Relaxed surfaces of MgGeTeO6 (P-31c)

Miller indices refer to the conventional cell with roughly a = 5.0 Å, c = 9.2 Å. A slab's termination, or an adsorbate's site, needn't be the most stable one. Unless it was free, the lattice is the bulk crystal's, which may come from another functional.

A (0001) slab (8 Ge, 8 Mg, 48 O and 8 Te atoms), relaxed in r2SCAN+rVV10:
72
Lattice="4.96 0 0 0 8.591 0 0 0 32.3767" pbc="T T F"
Mg 0.02 8.581 7.884
O 4.041 1.593 8.332
O 1.514 2.653 8.335
O 1.542 5.98 8.317
O 4.001 7.006 8.32
O 1.881 8.586 8.307
O 4.323 4.263 8.356
Te 2.463 1.472 9.438
Ge 0.014 2.899 9.379
Te 0.012 5.687 9.382
Ge 2.461 7.124 9.416
O 0.825 1.484 10.448
O 3.348 5.831 10.442
O 0.852 7.12 10.429
O 3.216 8.572 10.409
O 3.392 2.788 10.46
O 0.759 4.276 10.472
Mg 2.489 4.309 11.665
Mg 4.952 8.579 11.698
O 1.774 0.019 12.888
O 4.058 1.517 12.89
O 1.615 2.751 12.884
O 4.247 4.316 12.888
O 1.578 5.824 12.885
O 4.09 7.049 12.892
Ge 2.48 1.432 13.932
Te 0.001 2.863 13.926
Ge 0 5.726 13.929
Te 2.479 7.159 13.936
O 3.192 0.02 14.977
O 0.9 1.52 14.972
O 3.348 2.756 14.971
O 0.716 4.315 14.968
O 3.38 5.813 14.973
O 0.863 7.052 14.974
Mg 4.959 0.003 16.191
Mg 2.481 4.293 16.186
O 4.092 1.539 17.406
O 1.58 2.775 17.405
O 4.248 4.275 17.4
O 1.617 5.835 17.403
O 4.06 7.073 17.403
O 1.764 8.572 17.408
Ge 0 2.863 18.444
Te 0.001 5.727 18.441
Ge 2.48 7.16 18.448
Te 2.479 1.432 18.451
O 0.865 1.544 19.493
O 3.382 2.779 19.486
O 0.706 4.277 19.489
O 3.35 5.837 19.485
O 0.902 7.063 19.491
O 3.193 8.57 19.489
Mg 2.488 4.307 20.679
Mg 4.951 8.578 20.712
O 1.721 0.02 21.905
O 4.048 1.508 21.917
O 1.655 2.812 21.929
O 1.628 5.766 21.948
O 4.092 7.055 21.935
O 4.224 4.315 21.968
Te 0.017 2.823 22.939
Ge 2.466 1.396 22.998
Ge 0.019 5.763 22.961
Te 2.468 7.199 22.995
O 3.117 0.032 24.021
O 0.966 1.642 24.042
O 3.399 2.703 24.045
O 0.599 4.3 24.07
O 3.439 5.881 24.057
O 0.938 6.906 24.06
Mg 2.46 4.306 24.493

A (0001) slab (12 Ge, 12 Mg, 72 O and 12 Te atoms), relaxed in r2SCAN+rVV10 with the first 38 atoms held:
108
Lattice="4.96 0 0 0 8.591 0 0 0 41.4051" pbc="T T F"
Mg 0 0 16.188
Mg 2.48 4.295 16.188
O 4.094 1.54 17.404
O 1.579 2.775 17.404
O 4.247 4.276 17.404
O 1.614 5.836 17.404
O 4.059 7.071 17.404
O 1.767 8.571 17.404
Te 2.48 1.432 18.445
Ge 0 2.864 18.445
Te 0 5.727 18.445
Ge 2.48 7.159 18.445
O 0.866 1.54 19.487
O 3.381 2.775 19.487
O 0.713 4.276 19.487
O 3.346 5.836 19.487
O 0.901 7.071 19.487
O 3.193 8.571 19.487
Mg 0 0 20.703
Mg 2.48 4.295 20.703
O 1.767 0.02 21.918
O 4.059 1.52 21.918
O 1.614 2.755 21.918
O 4.247 4.315 21.918
O 1.579 5.816 21.918
O 4.094 7.051 21.918
Ge 2.48 1.432 22.96
Te 0 2.864 22.96
Ge 0 5.727 22.96
Te 2.48 7.159 22.96
O 3.193 0.02 24.001
O 0.901 1.52 24.001
O 3.346 2.755 24.001
O 0.713 4.315 24.001
O 3.381 5.816 24.001
O 0.866 7.051 24.001
Mg 0 0 25.217
Mg 2.48 4.295 25.217
Mg 0.02 8.581 7.884
O 4.041 1.593 8.332
O 1.514 2.653 8.335
O 1.542 5.98 8.317
O 4.001 7.006 8.32
O 1.881 8.586 8.307
O 4.323 4.263 8.356
Te 2.463 1.472 9.438
Ge 0.014 2.899 9.379
Te 0.012 5.687 9.382
Ge 2.461 7.124 9.416
O 0.825 1.484 10.448
O 3.348 5.831 10.442
O 0.852 7.12 10.429
O 3.216 8.572 10.409
O 3.392 2.788 10.46
O 0.759 4.276 10.472
Mg 2.489 4.309 11.665
Mg 4.952 8.579 11.698
O 1.774 0.019 12.888
O 4.058 1.517 12.89
O 1.615 2.751 12.884
O 4.247 4.316 12.888
O 1.578 5.824 12.885
O 4.09 7.049 12.892
Ge 2.48 1.432 13.932
Te 0.001 2.863 13.926
Ge 0 5.726 13.929
Te 2.479 7.159 13.936
O 3.192 0.02 14.977
O 0.9 1.52 14.972
O 3.348 2.756 14.971
O 0.716 4.315 14.968
O 3.38 5.813 14.973
O 0.863 7.052 14.974
O 4.092 1.539 26.434
O 1.58 2.775 26.433
O 4.248 4.275 26.428
O 1.617 5.835 26.431
O 4.06 7.073 26.432
O 1.764 8.572 26.437
Te 2.479 1.432 27.479
Ge 0 2.863 27.473
Te 0.001 5.727 27.469
Ge 2.48 7.16 27.476
O 0.865 1.544 28.521
O 3.382 2.779 28.515
O 0.706 4.277 28.518
O 3.35 5.837 28.513
O 0.902 7.063 28.52
O 3.193 8.57 28.517
Mg 2.488 4.307 29.707
Mg 4.951 8.578 29.74
O 1.721 0.02 30.933
O 4.048 1.508 30.945
O 1.655 2.812 30.958
O 4.224 4.315 30.996
O 1.628 5.766 30.977
O 4.092 7.055 30.963
Ge 2.466 1.396 32.026
Te 0.017 2.823 31.967
Ge 0.019 5.763 31.989
Te 2.468 7.199 32.023
O 3.117 0.032 33.05
O 0.966 1.642 33.07
O 3.399 2.703 33.073
O 0.599 4.3 33.098
O 3.439 5.881 33.085
O 0.938 6.906 33.089
Mg 2.46 4.306 33.521
